Relaxed surfaces of Al3AsS3 (Cmc21)

Miller indices refer to the conventional cell with roughly a = 7.5 Å, b = 13.1 Å, c = 6.2 Å. A slab's termination, or an adsorbate's site, needn't be the most stable one. Unless it was free, the lattice is the bulk crystal's, which may come from another functional.

A (010) slab (12 Al, 4 As and 12 S atoms), relaxed in r2SCAN+rVV10:
28
Lattice="6.2039 0 0 0 7.5634 0 0 0 24.961" pbc="T T F"
As 2.356 3.782 6.719
S 2.504 0 6.913
Al 0.166 3.782 7.519
Al 3.028 1.827 8.006
Al 3.028 5.737 8.006
S 5.407 1.857 8.111
S 5.407 5.707 8.111
S 2.307 1.92 10.213
S 2.307 5.643 10.213
Al 6.202 2.016 10.289
Al 6.202 5.548 10.289
Al 2.924 0 11.254
As 5.355 0 11.362
S 5.51 3.782 11.371
As 2.253 0 13.599
S 2.408 3.782 13.59
Al 6.026 0 13.707
S 5.409 1.92 14.748
Al 3.1 2.016 14.672
Al 3.1 5.548 14.672
S 5.409 5.643 14.748
S 2.305 1.857 16.85
S 2.305 5.707 16.85
Al 6.13 1.827 16.956
Al 6.13 5.737 16.956
Al 3.268 3.782 17.443
S 5.606 0 18.048
As 5.458 3.782 18.242

A (130) slab (18 Al, 6 As and 18 S atoms), relaxed in r2SCAN+rVV10:
42
Lattice="6.2039 0 0 0 13.1302 0 0 0 23.5949" pbc="T T F"
S 2.236 12.691 6.717
As 5.411 10.297 6.808
S 5.444 3.673 6.915
S 2.455 5.986 7.009
Al 3.421 4.12 7.501
Al 3.228 10.911 7.465
Al 0.238 12.339 7.547
Al 6.164 2.604 8.726
S 5.461 0.525 8.947
S 2.315 2.691 8.875
Al 3.088 7.013 8.857
Al 5.965 9.277 8.923
S 5.4 7.052 8.962
As 2.216 9.294 8.983
Al 2.916 3.811 10.795
As 5.362 3.777 10.769
S 2.291 6.018 10.792
S 2.39 12.505 10.843
Al 6.174 6.088 10.905
S 5.374 10.351 10.869
Al 3.061 10.427 10.983
Al 6.163 9.118 12.612
Al 3.072 0.327 12.69
S 2.272 9.194 12.726
S 5.393 0.397 12.802
As 2.26 2.638 12.826
Al 6.018 2.604 12.8
S 5.492 7.041 12.752
S 2.359 5.89 14.648
As 5.318 10.251 14.612
S 2.298 12.493 14.633
S 5.417 3.724 14.72
Al 2.863 10.268 14.672
Al 6.19 12.532 14.737
Al 3.062 3.811 14.869
Al 3.34 7.207 16.048
Al 0.319 2.295 16.094
Al 0.126 8.634 16.13
S 5.557 0.429 16.585
S 2.342 2.742 16.68
As 2.309 9.248 16.787
S 5.338 6.854 16.878

A (100) slab (18 Al, 6 As and 18 S atoms), relaxed in r2SCAN+rVV10:
42
Lattice="6.2039 0 0 0 13.22 0 0 0 25.3346" pbc="T T F"
S 5.856 5.033 6.526
S 2.408 8.131 6.856
Al 0.95 6.385 7.612
Al 5.046 4.013 8.334
Al 1.542 9.622 8.353
S 5.468 1.837 8.549
S 2.368 11.634 8.581
As 2.781 5.165 8.718
Al 3.532 7.435 8.721
As 5.792 8.146 8.699
Al 0.017 2.362 10.546
S 2.444 8.766 10.501
Al 3.18 10.976 10.54
S 5.502 4.523 10.637
S 2.342 2.202 10.735
S 5.488 10.983 10.743
Al 3.191 4.363 10.927
Al 0.062 8.759 10.945
Al 2.994 1.12 12.613
As 5.436 1.216 12.623
S 2.459 5.542 12.612
S 5.56 7.659 12.649
As 2.334 11.985 12.637
Al 6.096 12.081 12.648
Al 3.164 4.442 14.316
Al 0.089 8.838 14.334
S 2.386 2.218 14.517
S 5.444 10.999 14.526
S 2.4 8.679 14.623
Al 0.078 2.225 14.721
Al 3.119 10.84 14.715
S 5.546 4.435 14.76
Al 0.43 5.767 16.539
As 5.883 8.036 16.543
As 2.69 5.056 16.562
S 5.47 1.567 16.68
S 2.366 11.364 16.712
Al 4.644 3.58 16.908
Al 1.945 9.189 16.926
Al 4.052 6.816 17.649
S 5.51 5.071 18.405
S 2.754 8.168 18.735
